Relaxed structures: P63/mmc Ti3AlC2(0001) on Pnma YAlO3(001)

10 cells of Ti3AlC2(0001) on 2 of YAlO3(001), with [1-100] along [100]; the film is strained by −0.1% and −4.0% in the plane and +1.3% along its normal. The learned potential PET-MAD placed the film on the substrate, for up to three pairs of terminations. DFT then relaxed up to 6 Å on each side of the interface, with the rest of the substrate held and the rest of the film rigid, and the same atoms of each slab alone.

The strained slab of P63/mmc Ti3AlC2(0001) alone (20 Al, 40 C and 60 Ti atoms), relaxed in r2SCAN+rVV10:
120
Lattice="5.3082 0 0 0 14.7174 0 0 0 30.24" pbc="T T F"
Al 4.023 0.37 6.893
Al 1.369 1.842 6.893
Al 4.023 3.313 6.893
Al 1.369 4.785 6.893
Al 4.023 6.257 6.893
Al 1.369 7.728 6.893
Al 4.023 9.2 6.893
Al 1.369 10.672 6.893
Al 4.023 12.144 6.893
Al 1.369 13.615 6.893
Ti 2.271 0.37 9.153
Ti 4.925 1.841 9.153
Ti 2.271 3.313 9.153
Ti 4.925 4.785 9.153
Ti 2.271 6.257 9.153
Ti 4.925 7.728 9.153
Ti 2.271 9.2 9.153
Ti 4.925 10.672 9.153
Ti 2.271 12.144 9.153
Ti 4.925 13.615 9.153
C 0.51 0.37 10.259
C 3.164 1.841 10.259
C 0.51 3.313 10.259
C 3.164 4.785 10.259
C 0.51 6.257 10.259
C 3.164 7.728 10.259
C 0.51 9.2 10.259
C 3.164 10.672 10.259
C 0.51 12.144 10.259
C 3.164 13.616 10.259
Ti 4.051 0.37 11.55
Ti 1.397 1.841 11.55
Ti 4.051 3.313 11.55
Ti 1.397 4.785 11.55
Ti 4.051 6.256 11.55
Ti 1.397 7.728 11.55
Ti 4.051 9.2 11.55
Ti 1.397 10.672 11.55
Ti 4.051 12.143 11.55
Ti 1.397 13.615 11.55
C 2.284 0.37 12.848
C 4.938 1.841 12.848
C 2.284 3.313 12.848
C 4.938 4.785 12.848
C 2.284 6.256 12.848
C 4.938 7.728 12.848
C 2.284 9.2 12.848
C 4.938 10.672 12.848
C 2.284 12.143 12.848
C 4.938 13.615 12.848
Ti 0.523 0.37 13.952
Ti 3.177 1.841 13.952
Ti 0.523 3.313 13.952
Ti 3.177 4.785 13.952
Ti 0.523 6.257 13.952
Ti 3.177 7.728 13.952
Ti 0.523 9.2 13.952
Ti 3.177 10.672 13.952
Ti 0.523 12.144 13.952
Ti 3.177 13.616 13.952
Al 4.075 0.37 16.249
Al 1.421 1.842 16.249
Al 4.075 3.313 16.249
Al 1.421 4.785 16.249
Al 4.075 6.257 16.249
Al 1.421 7.729 16.249
Al 4.075 9.2 16.249
Al 1.421 10.672 16.249
Al 4.075 12.144 16.249
Al 1.421 13.616 16.249
Ti 0.525 0.369 18.544
Ti 3.179 1.841 18.544
Ti 0.525 3.313 18.544
Ti 3.179 4.784 18.544
Ti 0.525 6.256 18.544
Ti 3.179 7.728 18.544
Ti 0.525 9.2 18.544
Ti 3.179 10.671 18.544
Ti 0.525 12.143 18.544
Ti 3.179 13.615 18.544
C 2.287 0.369 19.644
C 4.941 1.841 19.644
C 2.287 3.312 19.644
C 4.941 4.784 19.644
C 2.287 6.256 19.644
C 4.941 7.728 19.644
C 2.287 9.199 19.644
C 4.941 10.671 19.644
C 2.287 12.143 19.644
C 4.941 13.614 19.644
Ti 4.052 0.369 20.938
Ti 1.398 1.84 20.938
Ti 4.052 3.312 20.938
Ti 1.398 4.784 20.938
Ti 4.052 6.256 20.938
Ti 1.398 7.727 20.938
Ti 4.052 9.199 20.938
Ti 1.398 10.671 20.938
Ti 4.052 12.143 20.938
Ti 1.398 13.614 20.938
C 0.507 0.367 22.265
C 3.162 1.839 22.265
C 0.507 3.311 22.265
C 3.162 4.783 22.265
C 0.507 6.254 22.265
C 3.162 7.726 22.265
C 0.507 9.198 22.265
C 3.162 10.669 22.265
C 0.507 12.141 22.265
C 3.162 13.613 22.265
Ti 2.264 0.367 23.355
Ti 4.918 1.839 23.355
Ti 2.264 3.311 23.355
Ti 4.918 4.782 23.355
Ti 2.264 6.254 23.355
Ti 4.918 7.726 23.355
Ti 2.264 9.198 23.355
Ti 4.918 10.669 23.355
Ti 2.264 12.141 23.355
Ti 4.918 13.613 23.355
